Relaxed surfaces of Ti2TlC (P63/mmc)

Miller indices refer to the conventional cell with roughly a = 3.2 Å, c = 14.0 Å. A slab's termination, or an adsorbate's site, needn't be the most stable one. Unless it was free, the lattice is the bulk crystal's, which may come from another functional.

A (0001) slab with Tl beyond the crystal's formula (2 C, 4 Ti and 3 Tl atoms), relaxed in r2SCAN:
9
Lattice="3.1606 0 0 -1.5803 2.7372 0 0 0 28.8188" pbc="T T F"
Tl 1.58 0.912 7.287
Ti 0 1.825 9.777
C 0 0 10.886
Ti 1.58 0.912 11.979
Tl 0 1.825 14.409
Ti 1.58 0.912 16.84
C 0 0 17.933
Ti 0 1.825 19.042
Tl 1.58 0.912 21.532

A (0001) slab (4 C, 8 Ti and 4 Tl atoms), relaxed in r2SCAN:
16
Lattice="3.1606 0 0 0 5.4743 0 0 0 28.8188" pbc="T T F"
Tl 1.58 3.537 7.327
Ti 1.58 1.07 9.761
Ti 0 3.787 9.798
C 0 0.157 10.845
C 1.58 2.874 10.901
Ti 0 1.968 11.977
Ti 1.58 4.712 11.973
Tl 1.58 1.046 14.411
Tl 0 3.783 14.408
Ti 0 1.975 16.846
Ti 1.58 4.705 16.842
C 0 0.137 17.917
C 1.58 2.894 17.974
Ti 1.58 1.05 19.021
Ti 0 3.807 19.058
Tl 0 0.8 21.492

A (0001) slab with CTi2 beyond the crystal's formula (3 C, 6 Ti and 2 Tl atoms), relaxed in r2SCAN:
11
Lattice="3.1606 0 0 -1.5803 2.7372 0 0 0 31.0135" pbc="T T F"
Ti 1.58 0.912 7.357
C 0 0 8.426
Ti 0 1.825 9.547
Tl 1.58 0.912 11.975
Ti 0 1.825 14.409
C 0 0 15.507
Ti 1.58 0.912 16.605
Tl 0 1.825 19.039
Ti 1.58 0.912 21.466
C 0 0 22.587
Ti 0 1.825 23.657
